Relaxed point defects in YBi3O6 (R-3)

Each is one defect in a periodic cell, named by the atoms that it adds and removes. Nearby atoms may have rearranged, and its site needn't be the most stable one. Unless it was free, the lattice is the bulk crystal's, which may come from another functional.

One Bi vacancy (Bi17O36Y6, net moment 1 μB), relaxed in r2SCAN:
59
Lattice="-5.1894 8.9883 0 10.3788 0 0 -15.5682 8.9883 -11.1256" pbc="T T T"
Y -5.397 9.315 -11.001
O -17.023 13.741 -10.566
O -15.602 16.661 -10.526
O -13.938 14.019 -10.439
O -7.39 9.093 -10.195
O -14.165 10.591 -10.005
Bi -8.64 13.853 -9.83
Bi -9.347 9.582 -9.736
O -4.676 7.883 -9.473
Bi -13.042 12.366 -9.545
Y -15.585 14.862 -9.207
O -8.946 11.926 -9.119
Bi -13.228 8.911 -8.809
Bi -11.923 15.938 -8.81
O -11.895 10.902 -8.608
O -11.62 13.645 -8.535
O -14.624 12.943 -8.15
O -8.954 7.208 -8.078
O -7.08 14.967 -8.028
Y -10.37 12.074 -7.397
O -3.491 9.279 -6.891
O -6.34 7.458 -6.83
O -6.043 10.939 -6.372
Bi -8.806 7.912 -6.063
O -9.503 10.398 -6.135
Bi -4.46 12.341 -6.122
O -8.893 13.227 -6.12
Bi -2.334 6.069 -6.024
Y -5.238 8.92 -5.567
O -11.92 12.125 -5.646
O -0.448 7.381 -5.435
O -0.901 4.601 -5.262
Bi -7.895 11.445 -5.18
Bi -6.265 5.295 -4.953
Bi -1.652 10.075 -5.026
O 2.073 5.947 -4.947
O -7.147 9.365 -4.357
O -3.801 10.311 -4.309
O -4.808 7.214 -4.222
Y 0.178 6.014 -3.716
O -3.328 2.711 -3.13
O -1.195 10.399 -2.981
O 4.205 4.747 -2.896
O -1.621 6.164 -2.374
O 0.984 7.656 -2.44
O 0.99 4.441 -2.347
Bi 2.734 9.326 -2.287
Bi 1.529 1.875 -2.24
Bi -4.383 6.917 -2.201
Y 5.181 2.942 -1.851
O -0.591 1.696 -1.643
Bi -1.684 4.153 -1.526
O 4.148 7.783 -1.491
O -3.629 8.801 -1.445
Bi 2.578 5.368 -1.3
Bi -0.736 8.321 -1.334
O 6.624 4.298 -0.787
O 5.703 1.125 -0.617
O 3.456 3.502 -0.395

One O vacancy (Bi18O35Y6), relaxed in r2SCAN:
59
Lattice="-5.1894 8.9883 0 10.3788 0 0 -15.5682 8.9883 -11.1256" pbc="T T T"
Y -15.49 9.046 -11.122
O -16.362 16.853 -10.503
O -13.818 14.498 -10.439
O -17.106 13.658 -10.263
O -7.039 9.046 -10.048
Bi -9.598 9.769 -9.808
O -14.737 10.575 -9.742
O -9.597 16.518 -9.728
Bi -12.799 12.42 -9.638
Bi -8.857 13.895 -9.63
Y -15.642 15.03 -9.258
O -11.455 10.692 -9.006
O -8.798 11.793 -9.037
Bi -12.127 16.168 -8.938
Bi -2.746 8.563 -8.752
Bi -6.073 11.467 -8.801
O -11.219 13.548 -8.642
O -9.014 7.405 -8.225
O -1.84 6.717 -7.996
O -4.922 13.156 -8.039
Y -10.341 11.903 -7.385
O -6.706 7.952 -6.934
O -5.74 10.853 -6.754
O -3.455 8.496 -6.682
O -9.947 9.953 -6.354
Bi -8.769 7.972 -6.096
Bi -4.391 12.399 -5.951
O -9.026 13.102 -6.031
Bi -2.598 6.635 -5.898
O -11.865 12.118 -5.695
Y -5.33 9.017 -5.492
Bi -6.376 5.16 -5.087
O -0.899 4.384 -4.984
O 1.887 5.623 -5.027
O -0.888 7.529 -4.899
Bi -1.115 9.997 -4.817
Bi -7.808 11.931 -4.833
O -7.309 8.801 -4.422
O -4.286 7.409 -4.308
O -4.643 10.773 -4.271
Y 0.131 5.93 -3.676
O 0.417 10.469 -3.5
O 4.26 4.758 -3.067
O -3.178 3.812 -3
Bi 1.459 2.078 -2.36
Bi 2.483 9.072 -2.448
O 0.997 4.349 -2.253
Bi -4.337 6.763 -2.343
O 1.167 7.444 -2.349
O -1.496 6.132 -2.024
Y 5.273 3.069 -1.915
O -6.114 7.897 -1.732
Bi -1.073 8.297 -1.392
O -3.337 8.511 -1.394
Bi -1.725 4.151 -1.284
Bi 2.586 5.459 -1.302
O 5.631 1.23 -0.688
O 6.55 4.406 -0.564
O 3.506 3.592 -0.534

One interstitial F atom (Bi18FO36Y6, charge -1), loosely relaxed in r2SCAN:
61
Lattice="5.1894 -8.9883 0 -5.1894 -8.9883 0 0 0 -11.1256" pbc="T T T"
Y -0.02 -0.048 -11.098
O -1.181 -13.526 -10.516
O 1.992 -12.395 -10.379
O -0.639 -10.11 -10.345
O 0.952 -1.659 -9.926
O 3.394 -9.002 -9.762
O -4.248 -7.489 -9.827
Bi -2.414 -5.536 -9.783
Bi 1.609 -4.142 -9.766
Bi 0.827 -8.217 -9.562
O -0.479 -4.566 -9.393
Y 0.013 -12.002 -9.303
Bi -0.82 -15.587 -8.868
Bi -2.647 -9.52 -8.873
Bi 3.476 -10.979 -8.772
O 1.66 -6.229 -8.795
O -1.071 -7.358 -8.73
O 0.321 -13.864 -8.102
O -1.793 -11.431 -8.081
O 1.416 -10.708 -8.064
Y -0.177 -5.785 -7.406
F -1.968 -4.239 -7.394
O -0.343 -16.163 -6.785
O -3.403 -9.621 -6.782
O 3.803 -10.257 -6.718
Bi 0.837 -14.458 -6.034
Bi -2.484 -11.475 -5.989
O 1.148 -4.612 -6.018
Bi 1.727 -10.031 -5.939
O 0.61 -7.53 -5.947
Y -5.155 -9.007 -5.507
O -1.514 -5.785 -5.431
Bi 2.366 -6.258 -5.207
O -0.871 -13.524 -5.079
O -0.724 -10.398 -5.106
Bi -1.383 -7.935 -5.043
Bi -1.043 -3.708 -4.991
O 1.935 -12 -4.874
O 3.251 -8.837 -4.359
O -4.059 -7.389 -4.377
O 0.882 -1.742 -4.314
Y 0.016 -11.962 -3.68
O 1.842 -6.155 -3.172
O -1.033 -7.653 -2.984
O -0.783 -4.128 -2.907
O -1.768 -11.822 -2.273
Bi 2.767 -8.707 -2.31
Bi -3.75 -7.051 -2.305
Bi 1.021 -2.224 -2.274
O 0.761 -13.556 -2.225
O 1.006 -10.463 -2.231
Y 0.015 -5.983 -1.886
O -0.617 -16.401 -1.577
O 4.109 -10.29 -1.595
O -3.51 -9.201 -1.584
Bi -1.597 -13.928 -1.476
Bi 2.526 -12.449 -1.423
Bi -0.811 -9.536 -1.341
O -1.927 -5.532 -0.744
O 1.445 -4.7 -0.692
O 0.425 -7.77 -0.515

One interstitial F atom (Bi18FO36Y6, charge +1), loosely relaxed in r2SCAN:
61
Lattice="5.1894 -8.9883 0 -5.1894 -8.9883 0 0 0 -11.1256" pbc="T T T"
O -0.853 -13.673 -10.363
O 1.916 -11.709 -10.394
O -1.052 -10.29 -10.395
O 0.955 -1.773 -10.124
O -4.181 -7.406 -9.861
Bi -2.451 -5.857 -9.887
O 3.345 -8.915 -9.799
Bi 1.15 -8.235 -9.845
Bi 1.332 -3.894 -9.819
Y -0.017 -11.93 -9.216
O -1.166 -7.35 -9.073
O -0.609 -4.436 -9.044
Bi -2.665 -9.49 -8.907
Bi -0.752 -15.476 -8.812
Bi 3.435 -10.854 -8.75
O 1.723 -6.497 -8.749
O 0.52 -13.786 -7.953
O -1.938 -11.433 -8.046
O 1.333 -10.543 -7.969
F 0.229 -0.449 -7.965
Y -0.075 -6.09 -7.494
O -0.518 -15.949 -6.619
O -2.825 -9.286 -6.504
O 3.615 -10.481 -6.44
O -1.992 -6.172 -6.175
O 0.87 -4.51 -6.176
O 0.202 -7.856 -6.061
Bi 0.938 -14.34 -5.912
Bi -2.536 -11.489 -5.902
Bi 1.574 -10.081 -5.885
Y -5.151 -8.98 -5.763
O 1.348 -12.128 -5.217
Bi -1.663 -8.077 -5.161
Bi 2.674 -6.324 -5.214
Bi -0.789 -3.588 -5.195
O -1.187 -13.614 -4.817
O 0.621 -1.988 -4.712
O -1.094 -10.187 -4.636
O 3.549 -8.226 -4.445
O -3.661 -7.849 -4.42
Y -0.139 -12.004 -3.56
O -1.293 -7.365 -3.195
O 1.976 -6.386 -3.147
O -0.364 -4.119 -3.138
Bi 2.729 -8.347 -2.377
Bi -3.406 -7.055 -2.318
Bi 0.828 -2.489 -2.251
O 1.077 -10.678 -2.179
O 0.563 -13.55 -2.067
O -1.762 -11.712 -1.962
Y 0.08 -5.983 -1.922
O 4.17 -10.485 -1.451
O -0.736 -16.349 -1.439
O -3.326 -9.021 -1.372
Bi -1.364 -14.055 -1.264
Bi 2.444 -12.046 -1.289
Bi -1.127 -9.76 -1.315
O -1.852 -6.179 -0.768
O 0.876 -4.204 -0.757
O 1.253 -7.426 -0.68
Y -0.002 -0.007 -0.013

One interstitial F atom (Bi18FO36Y6, atomic moments summing to 0.9 μB), loosely relaxed in r2SCAN:
61
Lattice="5.1894 -8.9883 0 -5.1894 -8.9883 0 0 0 -11.1256" pbc="T T T"
O 0.869 -2.05 -10.748
O 1.985 -12.401 -10.508
O -1.1 -13.543 -10.387
O -0.743 -10.166 -10.422
O 0.925 -16.205 -10.05
Bi -2.55 -5.457 -9.897
Bi 1.022 -8.341 -9.74
Bi 1.414 -3.968 -9.74
O 3.803 -8.86 -9.435
Y 0.088 -11.971 -9.296
O -0.603 -4.547 -9.075
Bi -0.759 -15.535 -8.869
O 1.58 -6.412 -8.899
Bi -2.412 -9.42 -8.802
Bi 3.665 -10.885 -8.698
O -0.864 -7.902 -8.65
O 0.679 -13.82 -8.103
O 1.544 -10.656 -8.125
O -1.467 -11.135 -7.959
F 0.834 -2.188 -7.895
Y -0.124 -6.104 -7.461
O -0.157 -16.118 -6.805
O 3.771 -10.288 -6.625
O -2.973 -9.199 -6.603
O -2.092 -6.107 -6.364
Bi 1.027 -14.443 -6.046
Bi -2.578 -11.444 -6.01
Bi 1.702 -10.005 -5.975
O 0.896 -4.732 -5.903
O 0.431 -7.535 -5.777
Y -5.116 -8.967 -5.553
Bi -1.617 -8.031 -5.122
Bi 2.404 -6.154 -5.102
O 1.628 -11.92 -5.029
Bi -0.703 -3.506 -5.001
O -1.393 -13.376 -4.918
O -1.127 -10.281 -4.767
O 0.716 -1.95 -4.615
O 3.351 -8.742 -4.401
O -3.819 -7.527 -4.396
Y -0.155 -11.996 -3.68
O -1.391 -7.351 -3.053
O 1.882 -6.237 -3.094
O -0.556 -4.077 -2.982
Bi 2.747 -8.62 -2.363
Bi -3.542 -7.042 -2.287
O 0.591 -13.552 -2.212
O 0.956 -10.659 -2.122
O -1.81 -11.806 -1.971
Y -0.005 -5.973 -1.89
Bi 1.096 -2.457 -1.853
O -0.746 -16.457 -1.551
Bi 2.468 -12.255 -1.533
O -3.409 -9.123 -1.511
O 3.919 -10.282 -1.439
Bi -0.897 -9.618 -1.366
Bi -1.456 -13.997 -1.331
O -1.969 -5.575 -0.804
O 1.273 -4.538 -0.688
O 0.386 -7.769 -0.592
Y -5.152 -8.971 -0.049

F in place of one O atom (Bi18FO35Y6, charge -1), loosely relaxed in r2SCAN:
60
Lattice="5.1894 -8.9883 0 -5.1894 -8.9883 0 0 0 -11.1256" pbc="T T T"
O -0.412 -10.155 -10.558
O -1.392 -13.203 -10.516
O 1.863 -12.538 -10.454
Bi 0.831 -8.445 -9.782
Bi -2.51 -5.496 -9.716
Bi 1.73 -4.029 -9.653
O -4.068 -7.721 -9.558
O 0.625 -1.533 -9.469
O 3.54 -8.738 -9.45
Y 0.026 -11.977 -9.252
Bi -0.91 -15.726 -8.865
O -0.937 -7.511 -8.87
O -0.765 -4.37 -8.883
Bi 3.782 -10.944 -8.779
Bi -2.75 -9.247 -8.804
O 1.858 -6.04 -8.773
O 0.833 -13.754 -8.123
O 0.986 -10.275 -8.119
O -1.917 -11.91 -8.049
Y -0.005 -5.969 -7.458
O -0.69 -16.105 -6.798
O 4.145 -10.581 -6.739
O -3.217 -9.118 -6.746
O -1.901 -5.953 -6.206
Bi 1.017 -14.24 -6.062
O 0.704 -7.567 -6.055
Bi -2.421 -11.717 -6.006
Bi 1.377 -9.934 -6.038
O 0.932 -4.433 -6.043
Y -0.014 -17.905 -5.607
O 1.677 -12.173 -5.409
O -0.619 -10.463 -5.281
O -1.149 -13.316 -5.216
Bi -1.703 -7.904 -5.187
Bi 2.516 -6.412 -5.222
Bi -0.849 -3.477 -5.112
O 3.352 -8.313 -4.51
O -3.827 -7.569 -4.433
O 0.289 -1.752 -4.28
Y 0.099 -12.094 -3.744
O -1.491 -7.105 -3.117
O 1.892 -6.279 -3.093
O -0.605 -4.086 -2.999
O 1.056 -13.809 -2.809
Bi 2.113 -8.571 -2.61
Bi -3.51 -6.909 -2.371
O -1.637 -11.913 -2.285
Bi 0.892 -2.343 -2.247
O 1.025 -10.878 -2.06
Y -0.036 -5.941 -1.904
Bi -0.81 -9.71 -1.501
O -3.62 -9.319 -1.452
Bi -1.737 -13.904 -1.418
Bi 2.616 -12.389 -1.402
O -0.868 -1.883 -0.994
O 0.432 -7.889 -0.804
O -1.912 -5.589 -0.705
O 1.41 -4.667 -0.689
F -0.509 -15.959 -0.547
Y 5.116 -9.046 -0.008

F in place of one O atom (Bi18FO35Y6, atomic moments summing to 0.7 μB), loosely relaxed in r2SCAN:
60
Lattice="5.1894 -8.9883 0 -5.1894 -8.9883 0 0 0 -11.1256" pbc="T T T"
Y 0.019 -0.062 -11.089
O -0.459 -10.168 -10.571
O -1.398 -13.257 -10.475
O 1.825 -12.538 -10.489
Bi 0.819 -8.458 -9.785
Bi -2.539 -5.457 -9.722
O -4.054 -7.708 -9.555
Bi 1.715 -4.033 -9.618
O 3.539 -8.756 -9.481
O 0.627 -1.569 -9.454
Y 0.009 -11.99 -9.251
O -0.773 -4.381 -8.867
Bi -0.983 -15.749 -8.844
Bi 3.787 -10.957 -8.773
Bi -2.727 -9.209 -8.773
O -0.939 -7.54 -8.834
O 1.845 -6.086 -8.767
O 0.871 -13.749 -8.131
O 0.961 -10.274 -8.134
O -1.922 -11.977 -8.03
Y -0.007 -5.984 -7.44
O -0.822 -16.156 -6.783
O 4.141 -10.585 -6.729
O -3.244 -9.028 -6.737
O -1.9 -5.927 -6.173
Bi 1.047 -14.23 -6.078
Bi 1.365 -9.949 -6.071
O 0.937 -4.409 -6.056
Bi -2.452 -11.758 -5.997
O 0.715 -7.576 -6.008
Y -0.025 -17.902 -5.591
O 1.669 -12.198 -5.448
O -0.601 -10.432 -5.259
O -1.175 -13.307 -5.175
Bi -1.736 -7.908 -5.183
Bi 2.519 -6.457 -5.175
Bi -0.855 -3.462 -5.122
O 3.342 -8.354 -4.425
O -3.837 -7.554 -4.396
O 0.307 -1.753 -4.294
Y 0.101 -12.075 -3.769
O -1.463 -7.155 -3.08
O 1.908 -6.326 -3.024
O -0.629 -4.059 -2.969
O 1.147 -13.738 -2.767
Bi 2.23 -8.557 -2.461
O 1.052 -10.675 -2.276
Bi -3.48 -6.897 -2.342
Bi 0.873 -2.336 -2.261
O -1.549 -11.863 -2.201
Y -0.022 -5.934 -1.884
Bi 2.607 -12.4 -1.461
Bi -0.912 -9.726 -1.49
Bi -1.735 -13.87 -1.383
O -3.472 -9.334 -1.37
O -0.866 -1.726 -1.128
O 0.492 -7.887 -0.827
F -0.596 -16.077 -0.727
O -1.917 -5.528 -0.735
O 1.411 -4.606 -0.693

F in place of one O atom (Bi18FO35Y6, charge +1), loosely relaxed in r2SCAN:
60
Lattice="5.1894 -8.9883 0 -5.1894 -8.9883 0 0 0 -11.1256" pbc="T T T"
O 1.89 -12.415 -10.46
O -1.181 -13.637 -10.382
O -0.675 -10.152 -10.421
O 0.855 -16.168 -10.021
O 3.422 -8.752 -9.762
Bi -2.46 -5.587 -9.75
Bi 0.841 -8.282 -9.711
Bi 1.452 -4.101 -9.728
O 0.673 -1.476 -9.607
Y 0.029 -11.958 -9.281
Bi -0.88 -15.411 -8.968
O 1.655 -6.187 -8.992
Bi 3.572 -10.783 -8.859
O -1.069 -7.38 -8.877
O -0.599 -4.39 -8.911
Bi -2.681 -9.52 -8.779
O -1.822 -11.415 -8.081
O 1.34 -10.544 -8.107
O 0.474 -13.785 -8.004
Y -0.027 -6.034 -7.42
O 3.801 -10.235 -6.78
F -0.405 -16.259 -6.717
O -3.285 -9.475 -6.692
Bi -2.448 -11.536 -5.964
Bi 1.658 -10.032 -6.016
O 0.772 -7.631 -6.005
Bi 0.926 -14.167 -5.931
O -1.679 -5.732 -5.875
O 1.052 -4.727 -5.864
Y 0.048 -0.09 -5.463
O 1.694 -12.209 -5.184
O -0.992 -13.366 -5.14
Bi -1.608 -7.924 -5.096
Bi 2.42 -6.399 -5.115
Bi -0.799 -3.748 -5.102
O -0.838 -10.356 -5.038
O 3.282 -8.71 -4.394
O -3.808 -7.639 -4.371
O 0.721 -1.901 -4.351
Y -0.04 -11.945 -3.654
O 1.874 -6.416 -3.076
O -0.551 -4.181 -3.053
O -1.293 -7.486 -3.027
Bi 2.777 -8.643 -2.321
Bi -3.584 -7.118 -2.29
O 0.637 -13.578 -2.188
O -1.753 -11.87 -2.176
O 1.043 -10.645 -2.157
Bi 0.887 -2.344 -2.248
Y -0.003 -6.02 -1.865
O -0.658 -16.435 -1.657
O 4.155 -10.353 -1.507
O -3.444 -9.205 -1.475
Bi -1.543 -13.958 -1.405
Bi 2.413 -12.417 -1.412
Bi -0.857 -9.65 -1.379
O 0.48 -7.869 -0.651
O -1.9 -5.603 -0.671
O 1.273 -4.602 -0.656
Y 0.002 -17.916 -0.019

One interstitial Na atom (Bi18NaO36Y6, charge +1), loosely relaxed in r2SCAN:
61
Lattice="5.1894 -8.9883 0 -5.1894 -8.9883 0 0 0 -11.1256" pbc="T T T"
Y 0.016 -0.03 -11.1
O -1.316 -13.522 -10.502
O -0.728 -10.181 -10.46
O 1.856 -12.278 -10.439
Bi 1.646 -4.2 -9.859
O 3.32 -8.826 -9.818
Bi 0.829 -8.245 -9.744
Bi -2.39 -5.574 -9.676
O 0.874 -1.566 -9.705
O -4.172 -7.632 -9.604
Y -0.105 -12.02 -9.305
Bi 3.261 -10.869 -8.992
O -1.044 -7.227 -8.955
O 1.678 -6.241 -8.996
O -0.692 -4.341 -8.89
Bi -0.803 -15.638 -8.824
Bi -2.703 -9.426 -8.788
O 0.412 -13.863 -8.087
O 1.263 -10.665 -8.111
O -1.917 -11.601 -8.01
Na 0.498 -2.548 -7.653
Y 0.031 -5.912 -7.409
O 3.817 -10.424 -6.836
O -3.511 -9.696 -6.78
O -0.565 -16.11 -6.709
O 0.973 -4.312 -6.194
Bi 0.789 -14.383 -6.008
Bi 1.61 -10.097 -6.016
Bi -2.35 -11.594 -5.898
O 0.631 -7.486 -5.855
O -1.674 -5.778 -5.908
Y 5.133 -9.021 -5.549
O -0.588 -10.377 -5.17
O -0.961 -13.406 -5.111
O 1.792 -12.098 -5.131
Bi -1.553 -7.859 -5.141
Bi 2.451 -6.541 -5.055
Bi -0.955 -3.673 -5.072
O 3.189 -8.554 -4.399
O -3.967 -7.524 -4.415
O 0.397 -1.807 -4.303
Y 0.088 -11.963 -3.675
O -1.319 -7.413 -3.099
O 1.888 -6.493 -3.007
O -0.603 -4.175 -3.011
Bi -3.668 -7.126 -2.332
Bi 0.797 -2.325 -2.286
O 0.703 -13.583 -2.201
O -1.646 -11.777 -2.195
O 1.054 -10.554 -2.203
Bi 2.689 -8.596 -2.227
Y -0.031 -6.031 -1.878
O -3.528 -9.217 -1.556
O -0.662 -16.404 -1.498
Bi -1.534 -13.932 -1.499
Bi 2.471 -12.428 -1.378
O 4.149 -10.446 -1.397
Bi -0.913 -9.736 -1.417
O 1.362 -4.664 -0.757
O 0.642 -7.851 -0.692
O -1.829 -5.508 -0.607

One interstitial Na atom (Bi18NaO36Y6, charge -1), loosely relaxed in r2SCAN:
61
Lattice="5.1894 -8.9883 0 -5.1894 -8.9883 0 0 0 -11.1256" pbc="T T T"
O -1.287 -13.521 -10.379
O 1.925 -12.23 -10.41
O -0.861 -10.112 -10.45
O 3.403 -8.78 -10.002
O -4.277 -10.51 -9.835
O -4.196 -7.303 -9.79
Bi 0.791 -8.231 -9.743
Bi -2.412 -5.633 -9.667
Bi 1.589 -4.143 -9.68
Y -0.037 -11.972 -9.318
Bi 3.392 -10.749 -9.077
O 1.63 -6.261 -8.976
O -1.046 -7.258 -8.92
Bi -0.822 -15.527 -8.85
Bi -2.687 -9.575 -8.751
O -0.575 -4.299 -8.76
O 1.352 -10.479 -8.284
O 0.367 -13.822 -8.064
O -1.749 -11.407 -7.994
Y 0.009 -5.95 -7.34
O 3.74 -10.176 -6.913
Na 0.045 -2.881 -6.92
O -0.39 -16.204 -6.758
O -3.657 -9.967 -6.799
O 1.416 -4.685 -6.154
Bi 1.703 -9.948 -6.098
Bi 0.792 -14.531 -5.958
O -1.782 -5.882 -6.032
Bi -2.425 -11.539 -5.793
O 0.562 -7.53 -5.834
Y -0.019 -0.076 -5.444
O 1.539 -11.958 -5.349
Bi -1.466 -8.021 -5.112
Bi 2.5 -6.255 -5.078
O -0.796 -10.287 -4.853
O -0.928 -13.656 -4.844
Bi -1.724 -4.077 -4.645
O -4.026 -7.466 -4.426
O -4.131 -10.718 -4.307
O 3.226 -9.058 -4.341
Y 0.066 -11.974 -3.616
O -1.147 -7.431 -3.13
O 1.936 -6.182 -3.057
O -0.274 -4.019 -2.843
Bi -3.587 -6.824 -2.384
O -1.8 -11.955 -2.311
O 1.331 -10.639 -2.279
Bi 2.768 -8.836 -2.286
Bi 1.01 -2.408 -2.309
O 0.619 -13.453 -1.915
Y 0.054 -5.979 -1.855
O -0.454 -16.341 -1.657
O 4.247 -10.258 -1.547
Bi -1.56 -14.003 -1.403
Bi 2.528 -12.41 -1.365
Bi -1.022 -9.524 -1.405
O -3.109 -8.803 -1.286
O 0.37 -7.881 -0.686
O -1.869 -5.625 -0.599
O 1.316 -4.678 -0.554
Y -5.015 -8.863 -0.083

One interstitial Na atom (Bi18NaO36Y6, atomic moments summing to 0.7 μB), loosely relaxed in r2SCAN:
61
Lattice="5.1894 -8.9883 0 -5.1894 -8.9883 0 0 0 -11.1256" pbc="T T T"
O 1.836 -12.239 -10.452
O -1.29 -13.577 -10.398
O -0.894 -10.149 -10.42
O 3.303 -8.821 -10.003
O -4.213 -7.355 -9.767
Bi 1.636 -4.209 -9.77
Bi 0.776 -8.23 -9.713
Bi -2.384 -5.613 -9.675
O 0.804 -1.509 -9.634
Y -0.101 -11.994 -9.293
Bi 3.274 -10.783 -9.079
O 1.634 -6.253 -8.973
O -1.068 -7.238 -8.86
Bi -0.804 -15.55 -8.811
O -0.597 -4.323 -8.832
Bi -2.678 -9.544 -8.733
O 1.274 -10.512 -8.241
O 0.349 -13.822 -8.027
O -1.893 -11.484 -8.003
Na 0.324 -2.62 -7.471
Y 0.009 -5.892 -7.342
O 3.747 -10.219 -6.906
O -0.396 -16.167 -6.697
O -3.559 -9.817 -6.719
Bi 1.703 -9.948 -6.071
O 1.355 -4.616 -6.1
Bi 0.787 -14.471 -5.936
O -1.68 -5.699 -5.883
Bi -2.457 -11.516 -5.755
O 0.59 -7.489 -5.831
Y -0.023 -0.053 -5.426
O 1.621 -11.982 -5.303
Bi -1.451 -7.982 -5.105
Bi 2.482 -6.234 -5.097
O -0.941 -13.567 -4.908
O -0.78 -10.226 -4.889
Bi -1.41 -3.792 -4.845
O -4.018 -7.464 -4.366
O 3.215 -9.073 -4.327
O 0.978 -1.751 -4.274
Y 0.062 -11.923 -3.635
O -1.157 -7.494 -3.096
O 1.989 -6.203 -3.049
O -0.279 -4.096 -2.919
O -1.767 -11.934 -2.281
Bi 2.776 -8.842 -2.266
Bi -3.624 -6.964 -2.307
Bi 0.977 -2.433 -2.28
O 1.286 -10.644 -2.24
O 0.724 -13.517 -2.125
Y 0.055 -6.039 -1.875
O -0.488 -16.428 -1.619
Bi -1.555 -14.018 -1.467
O 4.23 -10.319 -1.518
Bi 2.505 -12.412 -1.372
Bi -1.021 -9.585 -1.375
O -3.195 -8.982 -1.276
O 0.369 -7.902 -0.651
O 1.401 -4.74 -0.653
O -1.802 -5.595 -0.585
Y -5.072 -8.936 0

One interstitial Cl atom (Bi18ClO36Y6, charge -1), loosely relaxed in r2SCAN:
61
Lattice="5.1894 -8.9883 0 -5.1894 -8.9883 0 0 0 -11.1256" pbc="T T T"
O 0.709 -2.057 -10.593
O -1.217 -13.495 -10.47
O 1.922 -12.453 -10.384
O -0.851 -10.115 -10.363
O 0.904 -16.394 -9.936
O 3.449 -8.937 -9.9
Bi 1.407 -3.971 -9.865
Bi -2.531 -5.465 -9.788
Bi 0.954 -8.321 -9.674
Y -0.055 -11.959 -9.309
O -0.596 -4.686 -9.15
Bi -0.802 -15.528 -8.897
O 1.674 -6.428 -8.863
Bi 3.377 -10.788 -8.829
Bi -2.424 -9.37 -8.686
O -0.935 -7.805 -8.452
O 1.324 -10.544 -8.161
O 0.457 -13.804 -8.127
O -1.553 -11.171 -7.863
Cl 0.557 -2.401 -7.466
Y 0.062 -6.009 -7.39
O 3.561 -9.693 -6.937
O -0.22 -16.1 -6.827
O -2.954 -9.224 -6.484
Bi 0.86 -14.374 -6.011
O -1.688 -5.573 -6.024
Bi 1.667 -9.848 -5.945
O 0.769 -7.605 -5.857
Bi -2.444 -11.405 -5.803
O 1.144 -4.786 -5.822
Y -5.111 -8.978 -5.593
O -0.916 -13.38 -5.087
Bi -1.477 -7.991 -5.066
Bi 2.488 -6.261 -5.081
Bi -1.078 -3.715 -5.068
O 1.923 -12.007 -4.955
O -0.86 -10.194 -4.738
O 3.273 -8.894 -4.407
O -3.964 -7.383 -4.423
O 0.904 -1.698 -4.363
Y 0.071 -11.945 -3.637
O 1.865 -6.259 -3.076
O -0.96 -4.328 -3.06
O -1.289 -7.606 -2.932
O 0.803 -13.574 -2.255
Bi 2.801 -8.725 -2.344
Bi -3.673 -7.04 -2.339
Bi 1.018 -2.245 -2.282
O -1.766 -11.914 -2.242
O 1.05 -10.582 -2.092
Y -0.038 -6.032 -1.899
O -0.599 -16.498 -1.676
O 4.146 -10.31 -1.708
O -3.443 -9.249 -1.65
Bi 2.539 -12.435 -1.462
Bi -1.631 -13.954 -1.42
Bi -0.877 -9.572 -1.38
O -1.923 -5.523 -0.687
O 1.377 -4.737 -0.725
O 0.314 -7.817 -0.576
Y -5.107 -9.062 -0.063

One interstitial Cl atom (Bi18ClO36Y6, charge +1), loosely relaxed in r2SCAN:
61
Lattice="5.1894 -8.9883 0 -5.1894 -8.9883 0 0 0 -11.1256" pbc="T T T"
O -1.023 -13.736 -10.435
O 1.871 -11.888 -10.39
O -1.121 -10.321 -10.441
O -4.198 -10.698 -10.116
O 3.331 -8.977 -9.849
Bi 1.041 -8.257 -9.762
Bi 1.422 -3.986 -9.789
O -4.204 -7.552 -9.732
Bi -2.405 -5.821 -9.693
Y -0.063 -12.024 -9.287
O -0.574 -4.62 -9.123
Bi -2.625 -9.522 -8.955
O -1.089 -7.461 -9.044
O 1.711 -6.374 -8.969
Bi -0.788 -15.573 -8.808
Bi 3.297 -10.853 -8.787
O 0.372 -13.84 -8.034
O -1.742 -11.376 -7.976
O 1.264 -10.679 -7.901
Y 0.024 -6.094 -7.467
Cl 0.469 -2.568 -7.255
O 3.485 -9.658 -6.899
O -0.266 -16.083 -6.655
O -3.033 -9.336 -6.375
O -1.889 -6.113 -6.343
O 0.924 -7.86 -6.222
Bi 0.87 -14.4 -5.986
Bi -2.286 -11.381 -5.935
Bi 1.633 -9.843 -5.934
O 0.912 -5.018 -5.662
Y 0.011 -0.054 -5.543
O -0.403 -10.323 -5.221
Bi -1.743 -7.906 -5.134
Bi 2.509 -6.377 -5.067
O -0.93 -13.495 -4.956
Bi -0.791 -3.717 -4.955
O 1.998 -11.657 -4.932
O 2.995 -8.783 -4.458
O -3.87 -7.528 -4.39
O 0.387 -1.961 -4.346
Y 0.091 -11.954 -3.638
O 1.837 -6.54 -3.052
O -1.424 -7.255 -2.969
O -0.489 -4.134 -2.9
O -1.718 -11.473 -2.421
Bi 2.578 -8.575 -2.23
Bi -3.46 -6.968 -2.238
Bi 0.837 -2.435 -2.186
O 0.617 -13.47 -2.052
O 1.077 -10.592 -2.065
Y 0.006 -6.004 -1.762
O -3.41 -9.033 -1.467
O -0.846 -16.28 -1.362
Bi -1.388 -14.102 -1.372
O 4.142 -10.441 -1.431
Bi -1.118 -9.675 -1.392
Bi 2.444 -12.145 -1.282
O 0.91 -7.737 -0.671
O 1.173 -4.385 -0.707
O -1.946 -5.87 -0.608
Y 5.181 -8.99 -0.032
